Relaxed structures from a DFT study of these cases:
- pseudomorphic Fe on bare TaC(100)
- Fe (Im-3m)

They can include metastable forms and reference structures, such as a clean host or a free molecule. Learned potentials proposed many of the starting structures, and made any amorphous part.

Whole layers (C8FeTa8, net moment 3.4 μB), relaxed in r2SCAN+rVV10 with the first 4 atoms held:
17
Lattice="2.6203 -1.7468 0 1.7468 2.6203 0 0 0 37.6" pbc="T T F"
Ta 0 0 2
C 2.184 0.437 2
C 0 0 4.227
Ta 2.184 0.437 4.227
Ta 0 0 6.461
C 2.184 0.437 6.453
C 0 0 8.661
Ta 2.184 0.437 8.705
Ta 0 0 10.882
C 2.184 0.437 10.925
C 0 0 13.129
Ta 2.184 0.437 13.138
Ta 0 0 15.359
C 2.184 0.437 15.372
Ta 2.184 0.437 17.524
C 0 0 17.637
Fe 2.184 0.437 20.289

Whole layers (C8FeTa8, net moment 3.3 μB), relaxed in r2SCAN+rVV10 with the first 4 atoms held:
17
Lattice="2.6203 -1.7468 0 1.7468 2.6203 0 0 0 37.6" pbc="T T F"
Ta 0 0 2
C 2.184 0.437 2
C 0 0 4.227
Ta 2.184 0.437 4.227
Ta 0 0 6.441
C 2.184 0.437 6.457
C 0 0 8.65
Ta 2.184 0.437 8.71
Ta 0 0 10.888
C 2.184 0.437 10.907
C 0 0 13.13
Ta 2.184 0.437 13.092
Ta 0 0 15.358
C 2.184 0.437 15.361
C 0 0 17.524
Ta 2.184 0.437 17.562
Fe 2.619 -1.746 19.404

Whole layers (C8FeTa8, net moment 2.8 μB), relaxed in PBEsol with the first 4 atoms held:
17
Lattice="2.6203 -1.7468 0 1.7468 2.6203 0 0 0 37.6" pbc="T T F"
Ta 0 0 2
C 2.184 0.437 2
C 0 0 4.227
Ta 2.184 0.437 4.227
Ta 0 0 6.433
C 2.184 0.437 6.442
C 0 0 8.634
Ta 2.184 0.437 8.68
Ta 0 0 10.857
C 2.184 0.437 10.878
C 0 0 13.087
Ta 2.184 0.437 13.065
Ta 0 0 15.303
C 2.184 0.437 15.31
C 0 0 17.472
Ta 2.184 0.437 17.487
Fe 0 0 19.302

Whole layers (C8FeTa8, net moment 2.8 μB), relaxed in rev-vdW-DF2 with the first 4 atoms held:
17
Lattice="2.6203 -1.7468 0 1.7468 2.6203 0 0 0 37.6" pbc="T T F"
Ta 0 0 2
C 2.184 0.437 2
C 0 0 4.227
Ta 2.184 0.437 4.227
Ta 0 0 6.451
C 2.184 0.437 6.463
C 0 0 8.667
Ta 2.184 0.437 8.719
Ta 0 0 10.908
C 2.184 0.437 10.93
Ta 2.184 0.437 13.13
C 0 0 13.155
Ta 0 0 15.389
C 2.184 0.437 15.392
C 0 0 17.575
Ta 2.184 0.437 17.586
Fe 0 0 19.432

Whole layers (C8FeTa8, net moment 3 μB), relaxed in RPBE with the first 4 atoms held:
17
Lattice="2.6203 -1.7468 0 1.7468 2.6203 0 0 0 37.6" pbc="T T F"
Ta 0 0 2
C 2.184 0.437 2
C 0 0 4.227
Ta 2.184 0.437 4.227
Ta 0 0 6.472
C 2.184 0.437 6.489
C 0 0 8.71
Ta 2.184 0.437 8.768
Ta 0 0 10.973
C 2.184 0.437 10.997
C 0 0 13.244
Ta 2.184 0.437 13.213
Ta 0 0 15.502
C 2.184 0.437 15.5
C 0 0 17.709
Ta 2.184 0.437 17.717
Fe 0 0 19.595

Whole layers (C8Fe2Ta8, net moment 5.6 μB), relaxed in r2SCAN+rVV10 with the first 4 atoms held:
18
Lattice="2.6203 -1.7468 0 1.7468 2.6203 0 0 0 37.6" pbc="T T F"
Ta 0 0 2
C 2.184 0.437 2
C 0 0 4.227
Ta 2.184 0.437 4.227
Ta 0 0 6.441
C 2.184 0.437 6.456
C 0 0 8.651
Ta 2.184 0.437 8.707
Ta 0 0 10.888
C 2.184 0.437 10.904
C 0 0 13.129
Ta 2.184 0.437 13.091
Ta 0 0 15.358
C 2.184 0.437 15.361
C 0 0 17.531
Ta 2.184 0.437 17.557
Fe 0 0 19.452
Fe 2.184 0.437 20.499

Whole layers (C8Fe2Ta8, net moment 5.7 μB), relaxed in r2SCAN+rVV10 with the first 4 atoms held:
18
Lattice="2.6203 -1.7468 0 1.7468 2.6203 0 0 0 37.6" pbc="T T F"
Ta 0 0 2
C 2.184 0.437 2
C 0 0 4.227
Ta 2.184 0.437 4.227
Ta 0.001 -0.001 6.463
C 2.184 0.436 6.452
C 0.002 -0.001 8.662
Ta 2.185 0.436 8.706
Ta 0.003 -0.002 10.879
C 2.186 0.435 10.925
C 0.003 -0.002 13.137
Ta 2.187 0.434 13.145
C 2.188 0.434 15.339
Ta 0.004 -0.003 15.363
Ta 2.188 0.434 17.478
C 0.004 -0.003 17.77
Fe 0.878 1.307 19.569
Fe 1.316 -0.877 20.56

Whole layers (C8Fe2Ta8, net moment 5.2 μB), relaxed in PBEsol with the first 4 atoms held:
18
Lattice="2.6203 -1.7468 0 1.7468 2.6203 0 0 0 37.6" pbc="T T F"
Ta 0 0 2
C 2.184 0.437 2
C 0 0 4.227
Ta 2.184 0.437 4.227
Ta 0 0 6.429
C 2.184 0.437 6.442
C 0 0 8.633
Ta 2.184 0.437 8.676
Ta 0 0 10.86
C 2.184 0.437 10.869
C 0 0 13.085
Ta 2.184 0.437 13.055
Ta 0 0 15.293
C 2.184 0.437 15.304
C 0 0 17.471
Ta 2.184 0.437 17.483
Fe 0 0 19.343
Fe 2.184 0.437 20.352

Whole layers (C8Fe2Ta8, net moment 5.2 μB), relaxed in rev-vdW-DF2 with the first 4 atoms held:
18
Lattice="2.6203 -1.7468 0 1.7468 2.6203 0 0 0 37.6" pbc="T T F"
Ta 0 0 2
C 2.184 0.437 2
C 0 0 4.227
Ta 2.184 0.437 4.227
Ta 0 0 6.446
C 2.184 0.437 6.462
C 0 0 8.666
Ta 2.184 0.437 8.713
Ta 0 0 10.91
C 2.184 0.437 10.92
Ta 2.184 0.437 13.12
C 0 0 13.153
Ta 0 0 15.379
C 2.184 0.437 15.388
C 0 0 17.57
Ta 2.184 0.437 17.585
Fe 0 0 19.467
Fe 2.184 0.437 20.501

Whole layers (C8Fe2Ta8, net moment 5.4 μB), relaxed in RPBE with the first 4 atoms held:
18
Lattice="2.6203 -1.7468 0 1.7468 2.6203 0 0 0 37.6" pbc="T T F"
Ta 0 0 2
C 2.184 0.437 2
C 0 0 4.227
Ta 2.184 0.437 4.227
Ta 0 0 6.469
C 2.184 0.437 6.489
C 0 0 8.71
Ta 2.184 0.437 8.764
Ta 0 0 10.975
C 2.184 0.437 10.99
C 0 0 13.242
Ta 2.184 0.437 13.207
Ta 0 0 15.495
C 2.184 0.437 15.499
C 0 0 17.705
Ta 2.184 0.437 17.715
Fe 0 0 19.633
Fe 2.184 0.437 20.735

Whole layers (C8Fe3Ta8, net moment 8.5 μB), relaxed in r2SCAN+rVV10 with the first 4 atoms held:
19
Lattice="2.6203 -1.7468 0 1.7468 2.6203 0 0 0 37.6" pbc="T T F"
Ta 0 0 2
C 2.184 0.437 2
C 0 0 4.227
Ta 2.184 0.437 4.227
Ta 1.746 2.619 6.443
C 2.183 0.436 6.456
Ta 2.182 0.435 8.709
C 1.746 2.618 8.651
C 2.182 0.434 10.909
Ta 1.745 2.618 10.886
Ta 2.181 0.433 13.096
C 1.745 2.617 13.131
C 2.181 0.433 15.366
Ta 1.744 2.617 15.367
C 1.744 2.616 17.525
Ta 2.181 0.433 17.574
Fe 1.744 2.616 19.437
Fe 2.18 0.432 20.697
Fe 1.744 2.616 21.868

Whole layers (C8Fe3Ta8, net moment 7.6 μB), relaxed in PBEsol with the first 4 atoms held:
19
Lattice="2.6203 -1.7468 0 1.7468 2.6203 0 0 0 37.6" pbc="T T F"
Ta 0 0 2
C 2.184 0.437 2
C 0 0 4.227
Ta 2.184 0.437 4.227
Ta 0 0 6.429
C 2.184 0.437 6.442
C 0 0 8.633
Ta 2.184 0.437 8.676
Ta 0 0 10.858
C 2.184 0.437 10.87
C 0 0 13.084
Ta 2.184 0.436 13.056
Ta 0 0 15.294
C 2.184 0.436 15.31
C 0.001 0 17.456
Ta 2.184 0.436 17.497
Fe 0.001 0 19.329
Fe 2.184 0.436 20.543
Fe 0.001 0 21.669

Whole layers (C8Fe3Ta8, net moment 7.7 μB), relaxed in rev-vdW-DF2 with the first 4 atoms held:
19
Lattice="2.6203 -1.7468 0 1.7468 2.6203 0 0 0 37.6" pbc="T T F"
Ta 0 0 2
C 2.184 0.437 2
C 0 0 4.227
Ta 2.184 0.437 4.227
Ta 0 0 6.448
C 2.184 0.437 6.463
C 0 0 8.667
Ta 2.184 0.437 8.714
Ta 0 0 10.91
C 2.184 0.437 10.923
Ta 2.184 0.437 13.123
C 0 0 13.154
Ta 0 0 15.382
C 2.184 0.437 15.395
C 0 0 17.558
Ta 2.184 0.437 17.601
Fe 0 0 19.455
Fe 2.184 0.437 20.682
Fe 0 0 21.837

Whole layers (C8Fe3Ta8, net moment 8.1 μB), relaxed in RPBE with the first 4 atoms held:
19
Lattice="2.6203 -1.7468 0 1.7468 2.6203 0 0 0 37.6" pbc="T T F"
Ta 0 0 2
C 2.184 0.437 2
C 0 0 4.227
Ta 2.184 0.437 4.227
Ta 0 0 6.471
C 2.184 0.437 6.489
C 0 0 8.71
Ta 2.184 0.437 8.765
Ta 0 0 10.974
C 2.184 0.436 10.994
C 0 0 13.244
Ta 2.184 0.436 13.212
Ta 0.001 0 15.502
C 2.184 0.436 15.505
C 0.001 0 17.7
Ta 2.184 0.436 17.73
Fe 0.001 -0.001 19.624
Fe 2.184 0.436 20.9
Fe 0.001 0 22.104
